Relaxed structures from a DFT study of a free-standing 0.58 nm diameter [0001] nanowire of Co (P63/mmc); 10 atoms per repeat

They can include metastable forms, forms that only their symmetry keeps from distorting, and reference structures, such as a clean host or a free molecule. Many lattices were held, and may come from another functional.

A wire (10 Co atoms, net moment 19 μB), relaxed in PBEsol:
10
Lattice="3.9624 0 0 0 16.1 0 0 -8.05 13.943" pbc="T F F"
Co 0.991 4.609 4.599
Co 2.972 3.518 5.268
Co 2.972 5.788 5.279
Co 0.991 3.374 6.596
Co 0.991 5.754 6.559
Co 2.972 4.676 7.347
Co 2.972 2.296 7.384
Co 0.991 2.262 8.664
Co 0.991 4.532 8.675
Co 2.972 3.441 9.344
